Relaxed structures: R-3m SrSn2As2(0001) on P63/mmc BN(0001)

1 cell of SrSn2As2(0001) on 3 of BN(0001), with [11-20] along [1-100]; the film is strained by +2.5% and +2.5% in the plane and −2.5% along its normal. The learned potential PET-MAD placed the film on the substrate, for up to three pairs of terminations. DFT then relaxed up to 6 Å on each side of the interface, with the rest of the substrate held and the rest of the film rigid, and the same atoms of each slab alone.

The interface (4 As, 18 B, 18 N, 4 Sn and 2 Sr atoms), relaxed in r2SCAN+rVV10:
46
Lattice="0 4.3341 0 -3.7534 -2.1671 0 0 0 50.4" pbc="T T F"
B -3.737 -0.722 7.455
N -3.737 0.723 7.455
N -1.235 0.723 7.455
B -2.486 1.445 7.455
N -2.486 2.89 7.455
B -1.234 3.612 7.455
B -1.261 0.713 10.778
N -2.512 1.436 10.778
N -0.01 1.436 10.778
B -2.512 2.88 10.778
B -0.01 2.88 10.778
N -1.261 3.603 10.778
N -2.502 -1.445 14.147
B -1.251 -0.722 14.147
N -1.251 0.722 14.147
B -2.502 1.445 14.147
B 0 1.445 14.147
N 0 2.889 14.147
B -2.502 -1.445 17.382
N -1.251 -0.722 17.382
B -1.251 0.722 17.382
N -2.502 1.445 17.382
N 0 1.445 17.382
B 0 2.889 17.382
N -2.508 -1.438 20.728
B -1.257 -0.716 20.727
N -1.258 0.728 20.727
B -2.509 1.451 20.727
B -0.006 1.451 20.727
N -0.006 2.895 20.728
B -2.527 -1.438 24.052
N -1.276 -0.716 24.053
B -1.276 0.729 24.056
N -2.527 1.452 24.053
N -0.024 1.452 24.054
B -0.024 2.896 24.053
Sn -1.302 0.728 27.734
As -0.053 2.892 29.114
Sr -2.553 -1.439 31.053
As -1.307 0.721 32.983
Sn -0.056 2.882 34.299
Sn -2.556 -1.448 36.476
As -1.304 0.718 37.79
Sr -0.053 2.887 39.719
As -2.558 -1.448 41.614
Sn -1.306 0.717 42.962

The strained slab of R-3m SrSn2As2(0001) alone (4 As, 4 Sn and 2 Sr atoms), relaxed in r2SCAN+rVV10:
10
Lattice="0 4.3341 0 -3.7534 -2.1671 0 0 0 28.8" pbc="T T F"
Sn -1.3 0.729 6.765
As -0.05 2.893 8.13
Sr -2.55 -1.437 10.057
As -1.303 0.723 11.994
Sn -0.052 2.884 13.31
Sn -2.553 -1.446 15.487
As -1.301 0.72 16.801
Sr -0.049 2.889 18.731
As -2.554 -1.446 20.625
Sn -1.302 0.719 21.973
